Relaxed surfaces of Ca3AlAs3 (Pnma)

Miller indices refer to the conventional cell with roughly a = 12.2 Å, b = 4.2 Å, c = 13.4 Å. A slab's termination, or an adsorbate's site, needn't be the most stable one. Unless it was free, the lattice is the bulk crystal's, which may come from another functional.

A (100) slab (4 Al, 12 As and 12 Ca atoms), relaxed in r2SCAN:
28
Lattice="4.1939 0 0 0 13.4188 0 0 0 27.1349" pbc="T T F"
As 3.145 8.426 7.558
Ca 1.048 10.482 7.656
Ca 1.048 6.788 8.718
As 3.145 11.916 9.239
Ca 3.145 1.445 9.838
Al 3.145 9.445 9.783
As 3.145 4.577 9.873
As 1.048 8.735 11.072
Al 1.048 4.012 11.183
Ca 1.048 11.957 11.328
As 1.048 1.539 11.741
Ca 3.145 6.683 12.232
Ca 3.145 2.887 13.267
As 1.048 5.039 13.467
As 3.145 11.749 13.668
Ca 1.048 9.597 13.868
Ca 1.048 13.392 14.903
As 3.145 8.248 15.394
Ca 3.145 5.248 15.806
Al 3.145 10.721 15.952
As 3.145 2.025 16.063
Ca 1.048 8.154 17.297
As 1.048 11.287 17.262
Al 1.048 2.736 17.352
As 1.048 5.206 17.896
Ca 3.145 0.079 18.417
Ca 3.145 3.772 19.479
As 1.048 1.717 19.577

A (001) slab (4 Al, 12 As and 12 Ca atoms), relaxed in r2SCAN:
28
Lattice="4.1939 0 0 0 12.2307 0 0 0 28.4383" pbc="T T F"
Ca 3.145 1.628 7.858
As 1.048 7.198 9.042
As 1.048 2.976 9.103
Ca 3.145 5.311 9.171
As 3.145 11.749 9.617
Ca 3.145 8.903 10.13
Al 1.048 0.649 10.314
Ca 3.145 2.72 11.462
Al 1.048 6.822 11.471
As 3.145 5.544 12.256
As 1.048 9.105 12.453
As 1.048 1.252 12.715
Ca 3.145 11.332 12.771
Ca 3.145 7.899 14.142
Ca 1.048 4.332 14.296
Ca 1.048 0.899 15.667
As 3.145 10.979 15.723
As 3.145 3.126 15.986
As 1.048 6.687 16.182
Al 3.145 5.408 16.967
Ca 1.048 9.51 16.976
Al 3.145 11.581 18.124
Ca 1.048 3.328 18.309
As 1.048 0.482 18.821
Ca 1.048 6.92 19.267
As 3.145 9.254 19.335
As 3.145 5.032 19.396
Ca 1.048 10.603 20.58
